Relaxed structures: Al0.4375Ga0.5625As/Al0.0625Ga0.9375As on GaAs(001)

Each layer is strained to the substrate's lattice, and an alloy is one quasirandom cell.

A superlattice of the two layers (Al12As48Ga36), relaxed in r2SCAN:
96
Lattice="7.9917 0 0 0 7.9917 0 0 0 33.9466" pbc="T T T"
Al 0.001 3.998 0.708
Ga 3.996 3.997 0.714
Al 0.001 7.99 0.708
Ga 3.996 7.99 0.714
As 1.995 0.003 2.128
As 5.997 0 2.126
As 1.997 3.994 2.126
As 5.996 3.995 2.125
Al 2 2 3.543
Ga 5.991 1.999 3.544
Ga 2 5.992 3.54
Ga 5.991 5.992 3.542
As 0.001 1.995 4.957
As 3.995 1.998 4.958
As 0 5.996 4.956
As 3.996 5.994 4.957
Al 7.991 0 6.373
Ga 3.998 3.997 6.372
Ga 7.99 3.997 6.369
Ga 3.998 7.991 6.372
As 1.997 0.001 7.789
As 5.995 0.002 7.79
As 1.999 3.995 7.79
As 5.993 3.993 7.79
Al 1.998 1.997 9.204
Al 5.993 1.996 9.209
Al 1.997 5.995 9.199
Ga 5.991 5.993 9.202
As 0.001 1.998 10.62
As 3.995 1.999 10.619
As 0.001 5.994 10.618
As 3.993 5.993 10.618
Al 0 3.998 12.033
Ga 3.998 3.998 12.039
Al 0 7.99 12.033
Ga 3.997 7.99 12.039
As 1.997 3.995 13.45
As 1.995 0.002 13.451
As 5.997 0 13.451
As 5.996 3.996 13.45
Al 2.001 2 14.866
Ga 5.991 1.999 14.869
Ga 2.001 5.993 14.864
Ga 5.99 5.992 14.866
As 0.003 1.996 16.279
As 3.994 1.998 16.282
As 0 5.997 16.28
As 3.996 5.994 16.283
Ga 3.997 0 17.699
Al 7.99 0.001 17.695
Ga 3.998 3.996 17.695
Ga 7.991 3.996 17.691
As 1.996 0 19.107
As 1.998 3.996 19.107
As 5.995 3.997 19.109
As 5.996 7.99 19.109
Ga 1.999 1.998 20.521
Ga 5.992 1.998 20.521
Ga 1.999 5.994 20.522
Ga 5.992 5.994 20.523
As 0 1.998 21.934
As 3.996 1.999 21.935
As 0 5.994 21.934
As 3.996 5.993 21.936
Ga 0 0 23.347
Ga 3.996 0 23.347
Ga 0 3.996 23.347
Ga 3.996 3.996 23.347
As 1.998 0 24.761
As 5.994 0 24.76
As 1.999 3.996 24.759
As 5.993 3.996 24.759
Ga 1.998 1.999 26.173
Ga 5.994 1.999 26.173
Ga 1.998 5.992 26.173
Ga 5.994 5.992 26.173
As 0 1.996 27.588
As 3.996 1.998 27.587
As 0 5.996 27.588
As 3.996 5.994 27.587
Al 0 0 29.002
Ga 3.996 0 29.003
Ga 0 3.996 28.999
Ga 3.996 3.996 29
As 1.997 0 30.414
As 5.994 0 30.414
As 1.999 3.996 30.414
As 5.993 3.996 30.414
Ga 2 1.998 31.83
Ga 5.992 1.998 31.829
Ga 1.999 5.994 31.829
Ga 5.992 5.994 31.828
As 0 1.998 33.247
As 3.996 1.999 33.246
As 3.997 5.993 33.245
As 7.99 5.994 33.245
